Relaxed structures from a DFT study of Mg on Ga's site in Ga2O3 (C2/m)

They can include metastable forms and reference structures, such as a clean host or a free molecule. Learned potentials proposed many of the starting structures, and made any amorphous part.

A periodic cell (Ga67MgO102, charge +1, net moment 2 μB), relaxed in HSE06:
170
Lattice="-3.3664 -4.563 -11.2802 -1.3865 -12.168 5.6401 -10.8923 6.084 -5.6401" pbc="T T T"
Ga -13.573 1.513 -15.263
O -13.086 -4.571 -13.484
O -13.088 -1.52 -13.491
O -13.09 1.526 -13.494
Ga -10.192 -0.009 -12.95
Ga -10.204 -3.048 -12.945
O -9.214 -4.568 -12.658
O -9.212 -1.528 -12.649
Ga -13.434 -6.087 -12.328
Ga -13.42 -3.044 -12.332
Ga -13.426 0.001 -12.335
O -11.536 0.012 -11.653
O -11.544 -6.101 -11.634
O -5.414 -4.571 -11.645
O -11.546 -3.044 -11.646
O -13.604 -7.615 -10.912
O -7.466 -6.098 -10.919
O -13.586 -4.578 -10.911
O -7.465 -3.052 -10.915
O -13.591 -1.516 -10.923
Ga -11.731 -10.659 -10.25
Ga -11.728 -7.601 -10.249
Ga -5.582 -6.095 -10.225
Ga -11.707 -4.559 -10.234
Ga -5.574 -3.052 -10.23
Ga -11.714 -1.525 -10.233
Ga -11.718 1.514 -10.231
O -3.661 -6.095 -9.922
O -9.804 -4.561 -9.929
O -9.806 -1.53 -9.911
O -9.794 1.512 -9.94
Ga -8.854 -9.137 -9.808
O -9.818 -7.603 -9.826
Ga -8.796 -6.064 -9.603
Ga -8.814 -3.048 -9.616
Ga -8.829 -0.017 -9.6
O -12.048 -12.167 -9.081
O -12.039 -9.12 -9.074
O -5.928 -7.627 -9.056
O -12.039 -6.098 -9.061
O -5.907 -4.572 -9.079
O -12.055 -3.044 -9.073
O -5.908 -1.531 -9.07
O -12.044 0.002 -9.075
O -11.992 3.062 -9.086
O -8.406 -9.193 -7.938
O -8.36 -6.034 -7.856
O -8.373 -12.181 -7.82
O -8.36 -3.028 -7.843
O -8.355 0.004 -7.837
Ga -5.457 -13.687 -7.293
Ga -5.422 -10.653 -7.301
Ga -11.68 -9.171 -7.297
Ga -5.413 -7.605 -7.281
Ga -11.657 -6.027 -7.288
Ga -5.46 -4.568 -7.303
Ga -11.6 -3.026 -7.296
Ga -5.466 -1.523 -7.293
Ga -11.592 0.005 -7.297
Ga -11.583 3.046 -7.295
O -4.452 -12.176 -7.012
O -10.585 -10.625 -7.041
O -4.432 -9.137 -7.017
O -4.442 -6.073 -7.024
O -10.624 -4.554 -6.997
O -4.475 -3.043 -7.013
O -10.609 -1.513 -7.004
O -10.603 1.523 -7.012
O -10.593 4.568 -7.047
O -10.702 -7.611 -6.836
Ga -8.684 -13.725 -6.683
Ga -8.683 -4.563 -6.695
Ga -2.583 -3.05 -6.692
Ga -8.694 -1.521 -6.676
Ga -8.692 1.524 -6.687
Ga -8.699 -10.742 -6.568
Mg -8.639 -7.54 -6.589
O -6.799 -13.691 -5.996
O -6.79 -10.651 -6.032
O -12.974 -9.131 -5.997
O -6.721 -7.632 -5.974
O -12.972 -6.082 -5.994
O -6.785 -4.55 -6.001
O -6.803 -1.514 -5.997
O -6.805 1.536 -6.017
O -8.823 -9.206 -5.292
O -2.71 -4.56 -5.277
O -8.857 -3.025 -5.274
O -2.739 -1.52 -5.275
O -8.851 0.006 -5.273
O -8.852 3.048 -5.291
O -8.853 -12.199 -5.244
O -8.818 -6.005 -5.24
Ga -6.94 -12.185 -4.571
Ga -6.926 -9.12 -4.61
Ga -13.159 -7.6 -4.618
Ga -6.943 -6.084 -4.598
Ga -6.968 -3.044 -4.597
Ga -6.97 -0.002 -4.59
Ga -6.956 3.039 -4.603
O -11.108 -7.603 -4.523
O -5.047 -15.216 -4.27
O -5.033 -12.173 -4.271
O -5.019 -9.138 -4.262
O -5.035 -6.088 -4.26
O -11.198 -4.548 -4.268
O -5.053 -3.044 -4.263
O -11.2 -1.508 -4.257
O -5.058 0.007 -4.274
O -11.177 1.521 -4.265
Ga -4.058 -13.699 -3.975
Ga -4.037 -10.656 -3.975
Ga -10.149 -9.168 -4.015
Ga -4.045 -7.61 -3.987
Ga -10.159 -6.03 -3.997
Ga -4.06 -4.562 -3.99
Ga -10.203 -3.027 -3.982
Ga -4.087 -1.517 -3.98
Ga -10.189 0 -3.975
Ga -10.186 3.041 -3.982
O -7.276 -10.649 -3.447
O -7.302 -7.61 -3.436
O -7.285 -4.56 -3.433
O -7.293 -1.525 -3.428
O -7.299 1.525 -3.44
O -3.6 -13.693 -2.198
O -3.588 -10.655 -2.197
O -9.771 -9.113 -2.236
O -3.589 -7.611 -2.208
O -9.77 -6.093 -2.219
O -3.58 -4.558 -2.22
O -9.737 -3.048 -2.205
O -3.593 -1.521 -2.214
O -3.59 1.504 -2.208
Ga -6.841 -10.641 -1.667
Ga -6.83 -7.602 -1.666
Ga -6.839 -4.563 -1.671
Ga -6.834 -1.527 -1.655
O -5.863 -12.168 -1.374
O -5.847 -9.124 -1.367
O -5.843 -6.079 -1.361
O -11.997 -4.561 -1.368
O -5.851 -3.05 -1.326
Ga -3.92 -6.089 -1.076
Ga -3.921 -3.037 -1.07
Ga -3.965 -12.166 -1.048
Ga -3.937 -9.127 -1.044
Ga -10.076 -7.607 -1.049
Ga -10.087 -4.562 -1.05
Ga -3.937 -0.01 -1.042
O -2.054 -9.121 -0.357
O -8.189 -7.603 -0.378
O -2.045 -6.079 -0.359
O -8.181 -4.57 -0.361
O -2.038 -3.042 -0.362
O -4.079 -4.56 0.325
O -4.105 -10.648 0.372
O -4.101 -7.595 0.371
O -10.243 -6.083 0.359
Ga -2.187 -4.562 1.045
Ga -2.22 -10.633 1.056
Ga -2.219 -7.598 1.051
O -6.433 -9.122 1.376
O -6.448 -6.103 1.363
Ga -5.454 -10.647 1.661
Ga -5.434 -7.613 1.677
O -2.496 -12.183 2.197
O -2.56 -9.117 2.214
O -2.575 -6.064 2.216
Ga -2.089 -12.166 3.988

A periodic cell (Ga67MgO102, net moment 1 μB), relaxed in HSE06:
170
Lattice="-3.3664 -4.563 -11.2802 -1.3865 -12.168 5.6401 -10.8923 6.084 -5.6401" pbc="T T T"
Ga -13.573 1.514 -15.26
O -13.098 -4.564 -13.487
O -13.098 -1.521 -13.486
O -13.099 1.52 -13.489
Ga -10.204 -3.044 -12.939
Ga -10.201 0.001 -12.944
O -9.212 -4.564 -12.655
O -9.217 -1.522 -12.644
Ga -13.435 -6.085 -12.333
Ga -13.435 -3.042 -12.328
Ga -13.437 0.002 -12.329
O -11.551 -6.089 -11.65
O -5.411 -4.564 -11.644
O -11.551 -3.04 -11.647
O -11.544 0.004 -11.648
O -13.606 -7.609 -10.924
O -7.463 -6.09 -10.92
O -13.601 -4.564 -10.922
O -7.464 -3.045 -10.911
O -13.602 -1.517 -10.919
Ga -11.741 -10.656 -10.243
Ga -11.729 -7.599 -10.234
Ga -5.584 -6.091 -10.223
Ga -11.713 -4.56 -10.235
Ga -5.569 -3.047 -10.232
Ga -11.717 -1.521 -10.233
Ga -11.716 1.523 -10.233
O -9.805 -7.586 -9.908
O -3.667 -6.094 -9.906
O -9.804 -4.556 -9.93
O -9.806 -1.525 -9.907
O -9.8 1.516 -9.919
Ga -8.866 -9.127 -9.8
Ga -8.795 -6.061 -9.597
Ga -8.814 -3.044 -9.613
Ga -8.831 -0.007 -9.594
O -12.051 -12.173 -9.076
O -12.065 -9.136 -9.093
O -5.931 -7.626 -9.057
O -12.066 -6.078 -9.086
O -5.895 -4.563 -9.079
O -12.058 -3.04 -9.076
O -5.898 -1.528 -9.067
O -12.048 0.001 -9.074
O -12.041 3.047 -9.076
O -8.398 -9.186 -7.939
O -8.305 -6.011 -7.866
O -8.372 -12.174 -7.814
O -8.355 -3.023 -7.842
O -8.355 0.002 -7.832
Ga -5.456 -13.689 -7.299
Ga -5.434 -10.651 -7.299
Ga -11.623 -9.118 -7.311
Ga -5.444 -7.6 -7.276
Ga -11.588 -6.098 -7.31
Ga -5.458 -4.562 -7.299
Ga -11.597 -3.047 -7.3
Ga -5.447 -1.522 -7.29
Ga -11.592 -0.002 -7.298
Ga -11.588 3.042 -7.3
O -10.631 -7.626 -7.062
O -4.459 -12.173 -7.016
O -10.59 -10.631 -7.039
O -4.45 -9.129 -7.017
O -4.456 -6.077 -7.018
O -10.613 -4.566 -7.013
O -4.46 -3.043 -7.011
O -10.611 -1.522 -7.005
O -10.605 1.519 -7.007
O -10.606 4.564 -7.009
Ga -8.689 -13.717 -6.679
Ga -8.685 -4.566 -6.695
Ga -2.552 -3.045 -6.685
Ga -8.693 -1.522 -6.675
Ga -8.688 1.524 -6.68
Ga -8.72 -10.728 -6.56
Mg -8.702 -7.529 -6.606
O -6.797 -13.687 -5.997
O -6.803 -10.647 -6.029
O -12.945 -9.136 -6
O -6.751 -7.627 -5.97
O -12.935 -6.083 -6.003
O -6.783 -4.541 -5.996
O -6.792 -1.511 -5.999
O -6.792 1.525 -6.005
O -8.846 -9.205 -5.272
O -2.711 -4.566 -5.279
O -8.853 -3.018 -5.275
O -2.705 -1.52 -5.279
O -8.848 0.005 -5.271
O -8.85 3.04 -5.276
O -8.854 -12.198 -5.239
O -8.839 -6 -5.231
Ga -6.941 -12.181 -4.572
Ga -6.954 -9.114 -4.607
Ga -13.085 -7.601 -4.598
Ga -6.966 -6.084 -4.6
Ga -6.956 -3.04 -4.598
Ga -6.954 -0.002 -4.592
Ga -6.955 3.039 -4.597
O -5.042 -15.212 -4.272
O -5.031 -12.172 -4.275
O -5.036 -9.135 -4.263
O -11.165 -7.6 -4.282
O -5.046 -6.084 -4.26
O -11.198 -4.55 -4.26
O -5.038 -3.035 -4.267
O -11.198 -1.511 -4.26
O -5.039 0.003 -4.271
O -11.182 1.52 -4.265
Ga -4.05 -13.696 -3.979
Ga -4.045 -10.65 -3.977
Ga -10.188 -9.132 -3.988
Ga -4.061 -7.607 -3.987
Ga -10.192 -6.064 -3.978
Ga -4.061 -4.562 -3.99
Ga -10.2 -3.034 -3.986
Ga -4.049 -1.517 -3.986
Ga -10.191 0 -3.979
Ga -10.192 3.041 -3.978
O -7.269 -10.652 -3.44
O -7.308 -7.606 -3.428
O -7.28 -4.552 -3.435
O -7.287 -1.52 -3.432
O -7.29 1.521 -3.436
O -3.591 -13.694 -2.206
O -3.596 -10.649 -2.2
O -9.747 -9.129 -2.207
O -3.599 -7.609 -2.207
O -9.746 -6.08 -2.198
O -3.587 -4.562 -2.217
O -9.739 -3.042 -2.21
O -3.589 -1.518 -2.211
O -3.594 1.512 -2.203
Ga -6.83 -10.646 -1.661
Ga -6.839 -7.602 -1.658
Ga -6.842 -4.56 -1.671
Ga -6.832 -1.524 -1.657
O -5.843 -12.168 -1.37
O -5.85 -9.122 -1.362
O -5.849 -6.078 -1.359
O -11.995 -4.562 -1.37
O -5.844 -3.046 -1.357
Ga -10.079 -7.607 -1.054
Ga -3.926 -6.089 -1.071
Ga -10.08 -4.56 -1.051
Ga -3.922 -3.036 -1.069
Ga -3.928 -12.172 -1.045
Ga -3.937 -9.128 -1.043
Ga -3.934 -0.007 -1.04
O -2.051 -9.118 -0.361
O -8.189 -7.607 -0.365
O -2.046 -6.081 -0.36
O -8.18 -4.564 -0.366
O -2.041 -3.046 -0.359
O -4.085 -4.562 0.329
O -4.097 -10.644 0.367
O -4.103 -7.594 0.373
O -10.249 -6.091 0.361
Ga -2.209 -10.644 1.047
Ga -2.218 -7.601 1.048
Ga -2.193 -4.561 1.044
O -6.427 -9.123 1.381
O -6.451 -6.1 1.364
Ga -5.44 -10.646 1.662
Ga -5.437 -7.607 1.683
O -2.541 -12.168 2.204
O -2.56 -9.118 2.209
O -2.577 -6.066 2.215
Ga -2.089 -12.168 3.98

A periodic cell (Ga67MgO102, charge -1), relaxed in HSE06:
170
Lattice="-3.3664 -4.563 -11.2802 -1.3865 -12.168 5.6401 -10.8923 6.084 -5.6401" pbc="T T T"
Ga -13.557 1.52 -15.259
O -13.103 -4.565 -13.489
O -13.105 -1.523 -13.486
O -13.103 1.519 -13.484
Ga -10.209 -3.044 -12.941
Ga -10.208 0.001 -12.94
O -9.215 -4.562 -12.658
O -9.225 -1.523 -12.649
Ga -13.438 -6.088 -12.33
Ga -13.45 -3.044 -12.329
Ga -13.449 -0.002 -12.325
O -11.55 -6.085 -11.654
O -11.558 -3.041 -11.65
O -5.406 -4.56 -11.646
O -11.557 -0.005 -11.645
O -13.597 -7.607 -10.922
O -7.46 -6.08 -10.919
O -13.606 -4.562 -10.921
O -7.464 -3.044 -10.91
O -13.611 -1.522 -10.917
Ga -11.714 -10.651 -10.236
Ga -11.701 -7.607 -10.23
Ga -5.573 -6.083 -10.225
Ga -11.715 -4.562 -10.24
Ga -5.562 -3.036 -10.238
Ga -11.718 -1.52 -10.237
Ga -11.714 1.522 -10.235
O -9.789 -7.605 -9.914
O -3.652 -6.083 -9.914
O -9.806 -4.558 -9.935
O -9.804 -1.523 -9.911
O -9.808 1.514 -9.901
Ga -8.804 -9.136 -9.603
Ga -8.805 -6.074 -9.605
Ga -8.815 -3.046 -9.616
Ga -8.81 -0.003 -9.624
O -12.056 -12.174 -9.076
O -12.065 -9.135 -9.088
O -5.891 -7.603 -9.069
O -12.064 -6.077 -9.09
O -5.882 -4.552 -9.082
O -12.056 -3.039 -9.079
O -5.896 -1.518 -9.075
O -12.058 0 -9.077
O -12.05 3.044 -9.074
O -8.294 -9.199 -7.877
O -8.293 -6.013 -7.879
O -8.359 -12.181 -7.838
O -8.358 -3.03 -7.844
O -8.357 -0.001 -7.845
Ga -5.449 -13.69 -7.299
Ga -5.456 -10.649 -7.299
Ga -11.598 -9.118 -7.307
Ga -5.47 -7.605 -7.277
Ga -11.597 -6.093 -7.309
Ga -5.453 -4.562 -7.301
Ga -11.592 -3.045 -7.304
Ga -5.445 -1.519 -7.3
Ga -11.596 -0.001 -7.303
Ga -11.593 3.041 -7.3
O -4.459 -12.171 -7.015
O -10.615 -10.647 -7.014
O -4.463 -9.129 -7.018
O -10.653 -7.606 -7.035
O -4.462 -6.082 -7.018
O -10.613 -4.564 -7.018
O -4.457 -3.04 -7.013
O -10.609 -1.52 -7.014
O -10.608 1.519 -7.01
O -10.605 4.561 -7.008
Ga -8.693 -13.686 -6.675
Ga -8.685 -10.624 -6.694
Mg -8.683 -7.606 -6.685
Ga -8.683 -4.587 -6.698
Ga -2.547 -3.044 -6.682
Ga -8.69 -1.525 -6.685
Ga -8.69 1.519 -6.688
O -6.791 -13.697 -6.002
O -6.78 -10.675 -5.995
O -12.945 -9.136 -5.998
O -12.943 -6.074 -5.998
O -6.779 -4.536 -5.999
O -6.791 -1.511 -6.007
O -6.794 1.52 -6.005
O -6.737 -7.606 -5.94
O -8.849 -12.189 -5.271
O -2.715 -4.565 -5.274
O -8.846 -3.023 -5.279
O -2.706 -1.519 -5.273
O -8.85 0.002 -5.277
O -8.852 3.037 -5.275
O -8.836 -9.201 -5.245
O -8.835 -6.011 -5.248
Ga -6.953 -12.16 -4.596
Ga -6.968 -9.115 -4.603
Ga -13.084 -7.606 -4.598
Ga -6.968 -6.095 -4.604
Ga -6.954 -3.048 -4.6
Ga -6.955 -0.003 -4.598
Ga -6.961 3.04 -4.595
O -5.031 -15.208 -4.271
O -5.031 -12.174 -4.265
O -5.041 -9.132 -4.25
O -11.172 -7.608 -4.264
O -5.043 -6.077 -4.252
O -11.19 -4.562 -4.264
O -5.036 -3.033 -4.268
O -11.18 -1.526 -4.275
O -5.04 0.004 -4.266
O -11.182 1.519 -4.275
Ga -4.04 -13.69 -3.978
Ga -4.053 -10.648 -3.976
Ga -10.182 -9.138 -3.99
Ga -4.067 -7.604 -3.979
Ga -10.18 -6.079 -3.992
Ga -4.059 -4.559 -3.974
Ga -10.19 -3.047 -3.989
Ga -4.048 -1.515 -3.976
Ga -10.197 -0.003 -3.983
Ga -10.198 3.04 -3.98
O -7.273 -10.653 -3.426
O -7.311 -7.605 -3.416
O -7.274 -4.556 -3.43
O -7.289 -1.521 -3.439
O -7.296 1.517 -3.437
O -3.59 -13.69 -2.2
O -3.597 -10.647 -2.198
O -9.749 -9.132 -2.202
O -3.6 -7.602 -2.201
O -9.746 -6.085 -2.204
O -3.594 -4.557 -2.201
O -9.737 -3.044 -2.211
O -3.594 -1.518 -2.201
O -3.601 1.522 -2.197
Ga -6.829 -10.647 -1.656
Ga -6.836 -7.604 -1.654
Ga -6.829 -4.561 -1.659
Ga -6.835 -1.521 -1.663
O -5.842 -12.169 -1.361
O -5.848 -9.124 -1.355
O -5.845 -6.084 -1.365
O -11.987 -4.564 -1.37
O -5.844 -3.038 -1.369
Ga -10.075 -7.607 -1.053
Ga -10.069 -4.564 -1.051
Ga -3.93 -12.168 -1.039
Ga -3.935 -9.122 -1.042
Ga -3.934 -6.079 -1.041
Ga -3.933 -3.039 -1.036
Ga -3.934 0 -1.038
O -2.046 -9.122 -0.364
O -8.188 -7.611 -0.364
O -2.045 -6.085 -0.366
O -8.181 -4.564 -0.371
O -2.041 -3.04 -0.36
O -4.099 -10.641 0.372
O -4.098 -7.604 0.372
O -10.237 -6.089 0.361
O -4.094 -4.562 0.363
Ga -2.204 -10.65 1.047
Ga -2.203 -7.609 1.044
Ga -2.21 -4.562 1.056
O -6.434 -9.124 1.375
O -6.44 -6.09 1.352
Ga -5.442 -10.641 1.668
Ga -5.446 -7.6 1.669
O -2.542 -12.172 2.206
O -2.542 -9.128 2.206
O -2.521 -6.093 2.2
Ga -2.082 -12.169 3.98

A periodic cell (Ga67MgO102, charge +1, net moment 2 μB), relaxed in DD-r2SCAN (26.5% exact exchange):
170
Lattice="-3.3153 -4.5262 -11.2031 -1.3831 -12.0698 5.6015 -10.7797 6.0349 -5.6015" pbc="T T T"
Ga -13.407 1.502 -15.154
O -12.929 -4.532 -13.392
O -12.93 -1.505 -13.397
O -12.92 1.522 -13.397
Ga -10.087 -3.029 -12.857
Ga -10.077 -0.022 -12.861
O -9.1 -4.534 -12.57
O -9.098 -1.522 -12.561
Ga -13.285 -6.036 -12.247
Ga -13.27 -3.018 -12.247
Ga -13.27 0.005 -12.248
O -11.41 -6.051 -11.556
O -5.339 -4.533 -11.555
O -11.412 -3.018 -11.563
O -11.401 0.01 -11.567
O -13.445 -1.502 -10.85
O -13.461 -7.551 -10.847
O -7.38 -6.049 -10.842
O -13.442 -4.537 -10.844
O -7.377 -3.026 -10.84
Ga -11.604 -10.581 -10.193
Ga -11.604 -7.539 -10.196
Ga -5.51 -6.044 -10.15
Ga -11.578 -4.515 -10.177
Ga -5.503 -3.027 -10.157
Ga -11.586 -1.509 -10.161
Ga -11.588 1.503 -10.151
O -9.696 -4.522 -9.856
O -9.687 1.505 -9.864
O -3.609 -6.043 -9.841
O -9.697 -1.513 -9.836
Ga -8.756 -9.061 -9.747
O -9.72 -7.539 -9.73
Ga -8.69 -6.012 -9.535
Ga -8.708 -3.019 -9.547
Ga -8.723 -0.009 -9.529
O -11.925 -12.072 -9.017
O -11.933 -9.052 -9.034
O -5.863 -7.563 -8.988
O -11.93 -6.043 -9.019
O -5.842 -4.533 -9.012
O -11.932 -3.017 -9.01
O -5.843 -1.518 -9.006
O -11.924 0.002 -9.008
O -11.885 3.032 -9.015
O -8.3 -9.115 -7.887
O -8.276 -12.077 -7.762
O -8.258 -5.98 -7.8
O -8.261 -3.003 -7.786
O -8.25 0.006 -7.781
Ga -11.602 -9.143 -7.278
Ga -11.578 -5.935 -7.265
Ga -5.397 -13.574 -7.242
Ga -5.364 -10.563 -7.248
Ga -5.345 -7.538 -7.23
Ga -5.399 -4.528 -7.25
Ga -11.482 -2.987 -7.246
Ga -5.403 -1.509 -7.243
Ga -11.474 0.011 -7.243
Ga -11.466 3.023 -7.242
O -4.397 -12.074 -6.965
O -10.477 -10.544 -7.003
O -4.374 -9.06 -6.97
O -4.379 -6.018 -6.976
O -10.513 -4.51 -6.958
O -4.414 -3.016 -6.965
O -10.491 -1.493 -6.956
O -10.487 1.514 -6.963
O -10.483 4.533 -6.99
O -10.577 -7.552 -6.934
Ga -8.587 -13.613 -6.633
Ga -8.591 -4.525 -6.64
Ga -2.542 -3.018 -6.633
Ga -8.595 -1.506 -6.628
Ga -8.592 1.515 -6.641
Ga -8.611 -10.652 -6.516
Mg -8.519 -7.474 -6.54
O -6.717 -10.561 -5.985
O -12.826 -9.054 -5.951
O -6.706 -4.512 -5.953
O -6.721 -1.503 -5.951
O -6.721 1.521 -5.968
O -6.721 -13.577 -5.948
O -6.634 -7.567 -5.924
O -12.826 -6.034 -5.949
O -8.745 -9.122 -5.264
O -8.757 3.023 -5.255
O -8.763 -12.099 -5.209
O -8.738 -5.958 -5.207
O -2.672 -4.521 -5.243
O -8.765 -3.001 -5.241
O -2.686 -1.507 -5.238
O -8.757 0.006 -5.239
Ga -6.859 -9.047 -4.575
Ga -12.982 -7.537 -4.564
Ga -6.874 -6.033 -4.564
Ga -6.888 -3.018 -4.567
Ga -6.89 -0.003 -4.56
Ga -6.882 3.012 -4.571
Ga -6.867 -12.085 -4.54
O -11.012 -7.539 -4.46
O -4.991 -15.093 -4.233
O -4.977 -12.074 -4.236
O -4.967 -9.066 -4.225
O -4.98 -6.037 -4.225
O -11.089 -4.513 -4.234
O -4.991 -3.016 -4.228
O -11.087 -1.497 -4.223
O -4.996 0.004 -4.241
O -11.065 1.509 -4.23
Ga -10.067 -9.066 -3.983
Ga -3.996 -7.549 -3.959
Ga -10.077 -6.006 -3.967
Ga -4.006 -4.525 -3.96
Ga -10.094 -3.008 -3.955
Ga -4.018 -1.504 -3.951
Ga -10.075 3.017 -3.953
Ga -4.005 -13.588 -3.945
Ga -3.984 -10.57 -3.944
Ga -10.079 0 -3.948
O -7.209 -10.563 -3.422
O -7.233 -7.548 -3.411
O -7.212 -4.519 -3.41
O -7.221 -1.514 -3.405
O -7.227 1.51 -3.415
O -3.544 -13.582 -2.182
O -3.53 -10.574 -2.179
O -9.66 -9.042 -2.216
O -3.541 -7.551 -2.192
O -9.66 -6.04 -2.202
O -3.534 -4.522 -2.201
O -9.633 -3.022 -2.192
O -3.545 -1.508 -2.194
O -3.542 1.494 -2.19
Ga -6.775 -10.556 -1.655
Ga -6.764 -7.543 -1.654
Ga -6.773 -4.528 -1.663
Ga -6.766 -1.518 -1.647
O -5.798 -12.07 -1.366
O -5.783 -9.053 -1.361
O -5.782 -6.031 -1.352
O -11.88 -4.522 -1.359
O -5.79 -3.027 -1.309
Ga -3.877 -6.042 -1.066
Ga -3.876 -3.012 -1.059
Ga -3.921 -12.072 -1.029
Ga -3.892 -9.055 -1.035
Ga -9.978 -7.546 -1.047
Ga -9.988 -4.527 -1.048
Ga -3.894 -0.009 -1.03
O -8.105 -7.543 -0.372
O -8.096 -4.53 -0.359
O -2.029 -9.044 -0.349
O -2.021 -6.028 -0.349
O -2.014 -3.017 -0.349
O -4.043 -4.521 0.323
O -4.064 -10.561 0.367
O -4.065 -7.531 0.367
O -10.149 -6.036 0.351
Ga -2.2 -7.533 1.047
Ga -2.169 -4.522 1.042
Ga -2.201 -10.543 1.058
O -6.373 -9.048 1.371
O -6.393 -6.052 1.358
Ga -5.396 -10.56 1.653
Ga -5.38 -7.549 1.669
O -2.498 -12.076 2.189
O -2.551 -9.038 2.203
O -2.564 -6.011 2.205
Ga -2.082 -12.065 3.963

A periodic cell (Ga67MgO102, net moment 1 μB), relaxed in DD-r2SCAN (26.5% exact exchange):
170
Lattice="-3.3153 -4.5262 -11.2031 -1.3831 -12.0698 5.6015 -10.7797 6.0349 -5.6015" pbc="T T T"
Ga -13.414 1.502 -15.156
O -12.944 -4.526 -13.395
O -12.944 -1.508 -13.394
O -12.945 1.509 -13.398
Ga -10.091 -3.019 -12.851
Ga -10.088 0.002 -12.856
O -9.102 -4.526 -12.571
O -9.107 -1.508 -12.56
Ga -13.285 -6.035 -12.248
Ga -13.286 -3.017 -12.243
Ga -13.288 0.003 -12.245
O -11.42 -6.039 -11.566
O -5.339 -4.528 -11.561
O -11.42 -3.015 -11.563
O -11.413 0.004 -11.565
O -13.462 -7.547 -10.853
O -13.457 -4.526 -10.852
O -7.377 -6.041 -10.849
O -7.378 -3.021 -10.84
O -13.459 -1.504 -10.848
Ga -11.615 -10.571 -10.173
Ga -11.605 -7.536 -10.163
Ga -5.516 -6.042 -10.154
Ga -11.588 -4.523 -10.166
Ga -5.501 -3.022 -10.162
Ga -11.591 -1.509 -10.164
Ga -11.59 1.511 -10.164
O -9.697 -4.519 -9.859
O -9.7 -7.523 -9.839
O -3.618 -6.045 -9.836
O -9.699 -1.513 -9.836
O -9.693 1.504 -9.849
Ga -8.768 -9.052 -9.743
Ga -8.692 -6.012 -9.531
Ga -8.71 -3.019 -9.546
Ga -8.727 -0.007 -9.528
O -11.931 -12.075 -9.014
O -11.944 -9.062 -9.031
O -5.868 -7.565 -8.996
O -11.946 -6.027 -9.023
O -5.832 -4.526 -9.017
O -11.937 -3.014 -9.013
O -5.835 -1.515 -9.005
O -11.927 0.002 -9.012
O -11.921 3.023 -9.014
O -8.297 -9.112 -7.891
O -8.272 -12.075 -7.762
O -8.202 -5.96 -7.813
O -8.254 -2.998 -7.788
O -8.254 0.003 -7.779
Ga -5.398 -13.579 -7.25
Ga -11.506 -9.045 -7.262
Ga -11.471 -6.047 -7.26
Ga -5.401 -4.524 -7.251
Ga -11.48 -3.021 -7.25
Ga -11.471 3.018 -7.251
Ga -5.373 -10.565 -7.249
Ga -5.385 -7.537 -7.229
Ga -5.389 -1.509 -7.241
Ga -11.475 -0.001 -7.249
O -4.402 -12.075 -6.971
O -10.476 -10.545 -6.997
O -4.395 -9.054 -6.973
O -10.518 -7.564 -7.02
O -4.4 -6.026 -6.973
O -10.499 -4.527 -6.968
O -4.404 -3.018 -6.966
O -10.497 -1.509 -6.96
O -10.491 1.507 -6.962
O -10.492 4.527 -6.965
Ga -8.595 -13.606 -6.632
Mg -8.609 -7.466 -6.561
Ga -8.591 -4.528 -6.646
Ga -2.515 -3.02 -6.639
Ga -8.598 -1.509 -6.629
Ga -8.593 1.513 -6.634
Ga -8.627 -10.643 -6.514
O -6.721 -13.577 -5.953
O -6.727 -10.562 -5.986
O -12.811 -9.062 -5.955
O -12.801 -6.032 -5.959
O -6.707 -4.502 -5.951
O -6.716 -1.498 -5.954
O -6.715 1.513 -5.961
O -6.675 -7.564 -5.926
O -8.765 -12.101 -5.206
O -8.756 -9.131 -5.241
O -8.75 -5.949 -5.199
O -2.679 -4.529 -5.247
O -8.763 -2.993 -5.242
O -2.674 -1.507 -5.247
O -8.758 0.005 -5.239
O -8.761 3.016 -5.244
Ga -6.883 -9.04 -4.577
Ga -12.957 -7.539 -4.568
Ga -6.894 -6.035 -4.57
Ga -6.885 -3.014 -4.567
Ga -6.883 -0.001 -4.561
Ga -6.884 3.015 -4.566
Ga -6.869 -12.082 -4.542
O -4.989 -15.089 -4.241
O -4.979 -12.073 -4.244
O -4.985 -9.062 -4.232
O -11.056 -7.538 -4.249
O -4.994 -6.034 -4.228
O -11.088 -4.512 -4.228
O -4.986 -3.009 -4.235
O -11.088 -1.499 -4.228
O -4.987 0.003 -4.239
O -11.072 1.507 -4.234
Ga -4.001 -13.585 -3.952
Ga -10.081 -9.057 -3.962
Ga -4.012 -7.546 -3.96
Ga -10.086 -6.015 -3.95
Ga -4.012 -4.525 -3.963
Ga -10.093 -3.01 -3.959
Ga -3.999 -1.503 -3.959
Ga -10.084 0 -3.952
Ga -10.084 3.016 -3.951
Ga -3.995 -10.563 -3.949
O -7.204 -10.565 -3.417
O -7.241 -7.544 -3.405
O -7.213 -4.515 -3.412
O -7.221 -1.507 -3.407
O -7.224 1.51 -3.412
O -3.546 -13.582 -2.191
O -3.552 -10.562 -2.185
O -9.643 -9.055 -2.193
O -3.554 -7.548 -2.194
O -9.642 -6.031 -2.184
O -3.542 -4.525 -2.204
O -9.635 -3.018 -2.195
O -3.544 -1.505 -2.196
O -3.55 1.501 -2.188
Ga -6.769 -10.559 -1.651
Ga -6.782 -4.523 -1.662
Ga -6.777 -7.539 -1.648
Ga -6.77 -1.511 -1.645
O -5.784 -12.069 -1.364
O -5.791 -9.047 -1.356
O -5.79 -6.028 -1.352
O -11.878 -4.525 -1.364
O -5.785 -3.022 -1.35
Ga -3.886 -6.04 -1.064
Ga -3.881 -3.01 -1.063
Ga -3.888 -12.072 -1.038
Ga -3.898 -9.054 -1.036
Ga -9.981 -7.545 -1.047
Ga -9.982 -4.523 -1.043
Ga -3.894 -0.007 -1.033
O -2.03 -9.043 -0.355
O -8.109 -7.545 -0.36
O -2.024 -6.032 -0.354
O -8.1 -4.527 -0.36
O -2.019 -3.021 -0.354
O -4.049 -4.525 0.322
O -4.063 -10.557 0.36
O -4.069 -7.532 0.366
O -10.157 -6.041 0.354
Ga -2.193 -10.557 1.039
Ga -2.201 -7.539 1.041
Ga -2.176 -4.524 1.036
O -6.372 -9.049 1.374
O -6.396 -6.051 1.357
Ga -5.388 -10.56 1.651
Ga -5.384 -7.545 1.672
O -2.53 -12.07 2.189
O -2.549 -9.044 2.194
O -2.566 -6.016 2.201
Ga -2.082 -12.07 3.952
